Relaxed point defects in Ba2SnO4 (I4/mmm)

Each is one defect in a periodic cell, named by the atoms that it adds and removes. Nearby atoms may have rearranged, and its site needn't be the most stable one. Unless it was free, the lattice is the bulk crystal's, which may come from another functional.

V in place of one Sn atom (Ba18O36Sn8V, charge -1, atomic moments summing to 1.8 μB), loosely relaxed in r2SCAN:
63
Lattice="-6.2375 -6.2375 -6.6577 -6.2375 6.2375 -6.6577 6.2375 -6.2375 -6.6577" pbc="T T T"
O -8.294 -4.177 -15.383
O -4.175 -4.172 -15.384
Ba -2.083 -6.243 -15.263
Ba -6.239 -2.08 -15.261
Ba -2.017 -10.435 -15.241
Ba -2.012 -2.039 -15.227
O -2.082 -8.309 -13.316
O -4.161 -6.24 -13.315
O 0.001 -6.24 -13.306
O -6.236 -4.151 -13.316
Sn -4.156 -4.161 -13.317
O -2.082 -4.176 -13.316
O -8.324 -2.083 -13.318
O -4.153 -2.083 -13.318
O -10.424 -0.006 -13.313
Sn -4.134 -0.004 -13.317
V 0.001 -0.002 -13.303
Ba -2.021 -10.429 -11.39
Ba -2.087 -6.243 -11.369
Ba -6.238 -2.076 -11.373
Ba -2.02 -2.045 -11.404
O -8.295 -4.171 -11.251
O -4.173 -4.166 -11.25
O -8.326 -0.003 -11.251
O -4.147 -0.001 -11.251
O 0.002 -0.002 -11.285
O 0.001 -8.297 -11.24
O 0 -4.181 -11.24
O -2.093 -6.242 -8.725
O 2.096 -6.241 -8.725
O -6.236 -2.05 -8.732
O -2.058 -2.072 -8.727
O 2.058 -2.069 -8.725
O -6.236 2.043 -8.732
Ba -4.22 -4.202 -8.57
Ba 0.002 -4.167 -8.602
Ba -4.153 -0.002 -8.605
Ba 0.002 -0.002 -8.61
Ba -4.219 4.194 -8.583
Sn -2.1 -6.24 -6.66
O 0.002 -6.241 -6.662
O 4.189 -6.236 -6.655
O -2.082 -4.161 -6.661
O 2.089 -4.161 -6.66
O -6.239 -4.141 -6.662
Sn -6.236 -2.089 -6.657
O -4.153 -2.067 -6.658
Sn -2.079 -2.084 -6.66
O 0.001 -2.092 -6.659
Sn 2.082 -2.083 -6.659
O -2.073 -0.004 -6.657
Sn -6.236 2.083 -6.658
O -4.153 2.065 -6.659
Sn -2.079 2.077 -6.66
O -6.233 4.136 -6.66
Ba -4.216 -4.196 -4.746
Ba 0.001 -4.167 -4.715
Ba -4.15 0 -4.712
Ba 0.004 -0.004 -4.707
Ba -4.212 4.187 -4.733
O -2.062 -2.074 -4.592
O 2.061 -2.074 -4.593
O 0.001 -0.002 -2.038

V in place of one Sn atom (Ba18O36Sn8V, charge -3, atomic moments summing to 3.5 μB), loosely relaxed in r2SCAN:
63
Lattice="-6.2375 -6.2375 -6.6577 -6.2375 6.2375 -6.6577 6.2375 -6.2375 -6.6577" pbc="T T T"
O -8.303 -4.168 -15.41
O -4.168 -4.168 -15.408
Ba -2.078 -6.239 -15.262
Ba -6.237 -2.084 -15.257
Ba -2.009 -2.014 -15.228
O -2.078 -8.306 -13.316
O -4.137 -6.241 -13.316
Sn -4.151 -4.153 -13.316
O -2.078 -4.175 -13.315
O -6.237 -4.147 -13.317
O -8.306 -2.075 -13.316
O -4.171 -2.076 -13.316
Sn -8.312 -0.003 -13.316
O -6.236 -0.004 -13.317
Sn -4.16 -0.004 -13.316
O -2.136 -0.005 -13.316
Ba -2.078 -6.24 -11.37
Ba -6.237 -2.085 -11.376
Ba -2.009 -2.013 -11.404
O -0.001 -8.293 -11.214
O -8.304 -4.168 -11.222
O -4.17 -4.168 -11.224
O 0.001 -4.185 -11.214
O -8.281 -0.003 -11.23
O -4.192 -0.002 -11.23
O 0 -0.002 -11.128
O -6.236 -2.055 -8.761
O -2.065 -2.076 -8.751
O 2.07 -2.076 -8.753
O -6.234 2.049 -8.76
O -2.046 -6.24 -8.745
O 2.048 -6.241 -8.745
Ba -4.227 -4.229 -8.57
Ba 0.002 -4.16 -8.599
Ba 4.23 -4.231 -8.568
Ba -4.156 -0.004 -8.604
Ba 0.001 -0.004 -8.57
Ba -4.227 4.226 -8.567
O -4.099 -6.237 -6.657
O -2.063 -4.168 -6.659
O 2.072 -4.169 -6.659
O -6.236 -4.113 -6.658
Sn -6.236 -2.085 -6.659
O -4.157 -2.068 -6.658
Sn -2.084 -2.091 -6.659
O 0.002 -2.097 -6.659
Sn 2.087 -2.092 -6.659
O -6.236 -0.003 -6.657
O -2.098 -0.003 -6.659
Sn -6.236 2.079 -6.658
O -4.157 2.062 -6.658
Sn -2.085 2.086 -6.659
O -6.237 4.107 -6.659
V -6.236 6.235 -6.657
Ba -4.225 -4.229 -4.747
Ba 0.002 -4.159 -4.718
Ba 4.229 -4.232 -4.749
Ba -4.157 -0.004 -4.712
Ba 0.002 -0.003 -4.748
Ba -4.226 4.225 -4.749
O -2.066 -2.075 -4.566
O 2.068 -2.075 -4.564
O 0.002 -0.003 -2.19

V in place of one Sn atom (Ba18O36Sn8V, charge -2, atomic moments summing to 1 μB), relaxed in r2SCAN:
63
Lattice="-6.2375 -6.2375 -6.6577 -6.2375 6.2375 -6.6577 6.2375 -6.2375 -6.6577" pbc="T T T"
O -8.297 -4.17 -15.412
O -4.173 -4.17 -15.411
Ba -2.082 -6.241 -15.257
Ba -6.236 -2.086 -15.252
Ba -2.019 -10.438 -15.232
Ba -2.017 -2.041 -15.231
O -2.079 -8.307 -13.317
O -4.161 -6.24 -13.315
O 0.001 -6.24 -13.311
O -6.236 -4.153 -13.316
Sn -4.155 -4.158 -13.317
O -2.078 -4.174 -13.316
O -8.326 -2.075 -13.317
O -4.146 -2.075 -13.317
O -10.434 -0.002 -13.314
Sn -8.343 -0.004 -13.317
O -6.236 -0.004 -13.318
Sn -4.129 -0.003 -13.317
O -2.038 -0.002 -13.314
V 0.001 -0.002 -13.309
Ba -2.023 -10.434 -11.399
Ba -2.084 -6.241 -11.375
Ba -6.237 -2.085 -11.38
Ba -2.021 -2.044 -11.4
O 0.001 0 -11.281
O 0 -8.308 -11.216
O -8.301 -4.166 -11.221
O -4.172 -4.165 -11.222
O 0.001 -4.173 -11.216
O -8.33 -0.002 -11.237
O -4.143 -0.003 -11.237
O -6.235 -2.064 -8.757
O -2.061 -2.076 -8.754
O 2.063 -2.074 -8.754
O -6.236 2.058 -8.757
O -2.095 -6.241 -8.739
O 2.099 -6.242 -8.739
Ba -4.218 -4.202 -8.574
Ba 0.002 -4.159 -8.595
Ba -4.152 -0.003 -8.6
Ba 0.001 -0.004 -8.614
Ba -4.217 4.195 -8.574
O -2.088 -4.169 -6.66
O 2.091 -4.169 -6.66
O -6.237 -4.149 -6.66
Sn -6.237 -2.093 -6.658
O -4.156 -2.069 -6.659
Sn -2.08 -2.086 -6.659
O 0.001 -2.09 -6.658
Sn 2.082 -2.085 -6.659
O -2.073 -0.004 -6.657
Sn -6.236 2.088 -6.658
O -4.156 2.064 -6.658
Sn -2.079 2.079 -6.659
O -6.236 4.144 -6.659
Ba -4.213 -4.197 -4.743
Ba 0.002 -4.159 -4.723
Ba -4.151 -0.003 -4.717
Ba 0.001 -0.002 -4.702
Ba -4.213 4.192 -4.742
O -2.062 -2.077 -4.564
O 2.063 -2.076 -4.564
O 0.001 -0.003 -2.039

V in place of one Sn atom (Ba48O96Sn23V, charge +1), relaxed in r2SCAN:
168
Lattice="-12.475 8.3166 0 -12.475 -8.3166 0 0 8.3166 13.3154" pbc="T T T"
V -12.475 -8.313 0.001
O -12.475 -6.382 -0.001
Sn -16.631 -4.162 0
O -14.543 -4.19 0
Sn -12.475 -4.179 0
O -10.407 -4.19 0
Sn -8.319 -4.162 0
O -6.238 -4.158 0
O -20.823 -2.067 0
O -16.629 -2.083 0
O -12.475 -2.096 0
O -8.321 -2.083 0
O -4.127 -2.067 0
O -23.013 0 0
Sn -20.819 0 0
O -18.733 0 0
Sn -16.641 0 0
O -14.556 0 0
Sn -12.475 0.001 0
O -10.394 0 0
Sn -8.309 0 0
O -6.216 0 0
Sn -4.131 0 0
O -1.937 0 0
O -20.823 2.068 0
O -16.629 2.083 0
O -12.475 2.096 0
O -8.321 2.083 0
O -4.128 2.068 0
Sn -16.631 4.163 0
O -14.543 4.189 0
Sn -12.475 4.182 0
O -10.407 4.189 0
Sn -8.319 4.163 0
O -6.238 4.159 0
O -12.475 6.377 0
Ba -18.716 -2.082 1.948
Ba -14.559 -2.078 1.947
Ba -10.392 -2.078 1.947
Ba -6.234 -2.082 1.948
Ba -22.884 2.067 1.942
Ba -18.715 2.082 1.948
Ba -14.558 2.08 1.947
Ba -10.392 2.08 1.947
Ba -6.235 2.082 1.948
Ba -2.066 2.067 1.941
Ba -14.54 6.251 1.94
Ba -10.41 6.25 1.941
O -12.475 8.316 1.883
O -12.475 -4.227 2.049
O -16.629 -4.165 2.059
O -8.321 -4.165 2.059
O -20.861 0 2.05
O -16.643 0 2.061
O -12.475 0 2.06
O -8.307 0 2.061
O -4.09 0.001 2.05
O -16.63 4.165 2.059
O -12.475 4.224 2.051
O -8.32 4.165 2.059
O -14.551 -2.078 4.592
O -10.399 -2.078 4.592
O -22.881 2.072 4.585
O -18.71 2.078 4.59
O -14.551 2.079 4.592
O -10.399 2.079 4.592
O -6.24 2.078 4.59
O -2.069 2.072 4.585
O -18.714 6.239 4.59
O -14.544 6.245 4.585
O -10.406 6.245 4.585
O -6.235 6.239 4.59
Ba -12.475 -4.158 4.712
Ba -16.632 0 4.713
Ba -12.475 0 4.709
Ba -8.318 0 4.713
Ba -20.791 4.159 4.711
Ba -16.633 4.158 4.711
Ba -12.475 4.158 4.712
Ba -8.317 4.158 4.711
Ba -4.158 4.159 4.711
Ba -16.632 8.316 4.713
Ba -12.475 8.316 4.718
Ba -8.318 8.316 4.713
O -12.475 6.243 6.648
O -14.547 8.317 6.647
O -10.403 8.317 6.647
O -12.475 10.39 6.648
Sn -14.552 -2.079 6.66
O -12.475 -2.073 6.667
Sn -10.398 -2.079 6.66
O -14.547 0 6.668
O -10.403 0 6.668
O -6.237 0 6.658
O -20.794 2.079 6.652
Sn -18.712 2.079 6.657
O -16.631 2.079 6.663
Sn -14.552 2.079 6.66
O -12.475 2.074 6.667
Sn -10.398 2.079 6.66
O -8.319 2.079 6.663
Sn -6.238 2.079 6.657
O -4.156 2.079 6.652
O -22.875 4.158 6.657
O -18.712 4.159 6.658
O -14.55 4.159 6.658
O -10.4 4.159 6.658
O -6.238 4.159 6.658
O -2.075 4.158 6.657
O -20.794 6.238 6.663
Sn -18.712 6.238 6.657
O -16.631 6.238 6.653
Sn -14.552 6.238 6.655
Sn -10.398 6.238 6.655
O -8.319 6.238 6.652
Sn -6.238 6.238 6.657
O -4.156 6.238 6.663
O -6.238 8.317 6.658
Sn -14.552 10.396 6.655
Sn -10.397 10.396 6.655
Ba -16.632 0 8.602
Ba -12.475 0 8.597
Ba -8.318 0 8.602
Ba -20.792 4.158 8.605
Ba -16.633 4.159 8.604
Ba -12.475 4.159 8.603
Ba -8.317 4.159 8.604
Ba -4.158 4.159 8.605
Ba -16.632 8.317 8.603
Ba -12.475 8.317 8.606
Ba -8.318 8.317 8.603
Ba -12.475 12.474 8.603
O -18.715 2.078 8.725
O -14.544 2.072 8.73
O -10.406 2.072 8.73
O -6.235 2.078 8.725
O -22.881 6.245 8.73
O -18.71 6.239 8.725
O -14.551 6.238 8.723
O -10.399 6.238 8.723
O -6.24 6.239 8.725
O -2.069 6.245 8.73
O -14.551 10.395 8.723
O -10.399 10.395 8.723
O -12.475 4.09 11.265
O -16.63 4.152 11.256
O -8.321 4.152 11.256
O -20.86 8.317 11.265
O -16.643 8.317 11.254
O -12.475 8.317 11.255
O -8.307 8.317 11.254
O -4.09 8.317 11.265
O -16.63 12.481 11.256
O -12.475 12.54 11.265
O -8.32 12.482 11.256
O -12.475 -0.002 11.431
Ba -14.54 2.066 11.373
Ba -10.41 2.066 11.373
Ba -18.716 6.235 11.367
Ba -14.559 6.238 11.368
Ba -10.391 6.238 11.368
Ba -6.234 6.235 11.367
Ba -22.886 6.251 11.375
Ba -2.064 6.251 11.375
Ba -18.715 10.399 11.367
Ba -14.558 10.396 11.368
Ba -10.392 10.396 11.368
Ba -6.235 10.399 11.367

V in place of one Sn atom (Ba48O96Sn23V, atomic moments summing to 0.9 μB), relaxed in r2SCAN:
168
Lattice="-12.475 8.3166 0 -12.475 -8.3166 0 0 8.3166 13.3154" pbc="T T T"
O -12.475 -6.287 0
Sn -16.632 -4.159 0
O -14.552 -4.165 0
Sn -12.475 -4.183 0
O -10.398 -4.165 0
Sn -8.318 -4.159 0
O -6.238 -4.158 0
O -20.802 -2.078 0
O -16.635 -2.079 0
O -12.475 -2.089 0
O -8.315 -2.079 0
O -4.148 -2.078 0
O -22.922 0.001 0
Sn -20.823 0 0
O -18.729 0 0
Sn -16.643 0 0
O -14.557 0 0
Sn -12.475 0 0
O -10.394 0 0
Sn -8.308 0 0
O -6.221 0 0
Sn -4.128 0 0
O -2.028 0.001 0
V 0 0.001 0.001
O -20.802 2.078 0
O -16.636 2.079 0
O -12.475 2.088 0
O -8.314 2.079 0
O -4.148 2.078 0
Sn -16.632 4.159 0
O -14.552 4.164 0
Sn -12.475 4.182 0
O -10.398 4.164 0
Sn -8.318 4.159 0
O -6.238 4.159 0
O -12.475 6.285 0
Ba -18.722 -2.074 1.946
Ba -14.553 -2.088 1.944
Ba -10.398 -2.088 1.944
Ba -6.228 -2.074 1.946
Ba -22.897 2.056 1.915
Ba -18.722 2.074 1.946
Ba -14.552 2.088 1.944
Ba -10.398 2.088 1.944
Ba -6.228 2.074 1.946
Ba -2.053 2.056 1.915
Ba -14.528 6.261 1.915
Ba -10.422 6.261 1.915
O -12.475 8.316 1.89
O -16.636 -4.156 2.064
O -12.475 -4.18 2.063
O -8.314 -4.156 2.064
O -20.819 0 2.063
O -16.636 0 2.065
O -12.475 0 2.064
O -8.314 0 2.065
O -4.131 0 2.063
O -16.636 4.155 2.064
O -12.475 4.179 2.064
O -8.314 4.155 2.064
O -14.552 -2.077 4.596
O -10.398 -2.077 4.596
O -22.881 2.073 4.583
O -18.71 2.081 4.593
O -14.552 2.077 4.596
O -10.398 2.077 4.596
O -6.24 2.081 4.593
O -2.069 2.072 4.583
O -18.715 6.236 4.593
O -14.544 6.244 4.583
O -10.406 6.244 4.583
O -6.235 6.236 4.593
Ba -12.475 -4.157 4.709
Ba -16.634 0 4.714
Ba -12.475 0 4.71
Ba -8.316 0 4.714
Ba -20.795 4.158 4.705
Ba -16.63 4.158 4.705
Ba -12.475 4.157 4.709
Ba -8.32 4.158 4.705
Ba -4.156 4.158 4.705
Ba -16.633 8.317 4.707
Ba -12.475 8.317 4.695
Ba -8.317 8.317 4.707
O -12.475 6.245 6.648
O -14.546 8.317 6.646
O -10.404 8.317 6.646
O -12.475 10.388 6.648
Sn -14.552 -2.079 6.663
O -12.475 -2.072 6.667
Sn -10.398 -2.079 6.663
O -14.546 0 6.669
O -10.404 0 6.669
O -6.238 0 6.658
O -20.794 2.08 6.651
Sn -18.712 2.079 6.658
O -16.631 2.08 6.664
Sn -14.552 2.079 6.663
O -12.475 2.072 6.667
Sn -10.398 2.079 6.663
O -8.319 2.08 6.664
Sn -6.238 2.079 6.657
O -4.156 2.08 6.651
O -22.873 4.158 6.657
O -18.712 4.158 6.658
O -14.552 4.158 6.658
O -10.398 4.158 6.658
O -6.238 4.158 6.658
O -2.077 4.158 6.657
O -20.794 6.236 6.664
Sn -18.712 6.238 6.658
O -16.631 6.236 6.651
Sn -14.552 6.238 6.652
Sn -10.398 6.238 6.652
O -8.319 6.236 6.651
Sn -6.238 6.238 6.658
O -4.156 6.236 6.664
O -6.238 8.317 6.658
Sn -14.552 10.396 6.652
Sn -10.398 10.396 6.652
Ba -16.633 0 8.608
Ba -12.475 0 8.621
Ba -8.317 0 8.608
Ba -20.795 4.159 8.61
Ba -16.63 4.158 8.61
Ba -12.475 4.16 8.606
Ba -8.32 4.158 8.61
Ba -4.155 4.159 8.61
Ba -16.634 8.317 8.602
Ba -12.475 8.317 8.605
Ba -8.316 8.317 8.601
Ba -12.475 12.473 8.606
O -18.715 2.081 8.723
O -14.544 2.072 8.732
O -10.406 2.072 8.732
O -6.235 2.081 8.723
O -22.881 6.244 8.732
O -18.71 6.236 8.723
O -14.552 6.24 8.719
O -10.398 6.24 8.719
O -6.24 6.236 8.723
O -2.069 6.244 8.732
O -14.552 10.393 8.719
O -10.398 10.393 8.719
O -12.475 4.136 11.252
O -16.636 4.161 11.252
O -8.314 4.161 11.251
O -20.819 8.317 11.252
O -16.636 8.317 11.25
O -12.475 8.316 11.251
O -8.314 8.317 11.25
O -4.131 8.317 11.252
O -16.637 12.472 11.251
O -12.475 12.496 11.251
O -8.314 12.472 11.251
O -12.475 -0.001 11.425
Ba -14.528 2.056 11.4
Ba -10.422 2.056 11.4
Ba -18.722 6.242 11.369
Ba -14.553 6.229 11.371
Ba -10.398 6.228 11.371
Ba -6.228 6.242 11.369
Ba -22.897 6.261 11.4
Ba -2.053 6.261 11.4
Ba -18.722 10.391 11.369
Ba -14.552 10.404 11.371
Ba -10.398 10.404 11.371
Ba -6.228 10.391 11.369
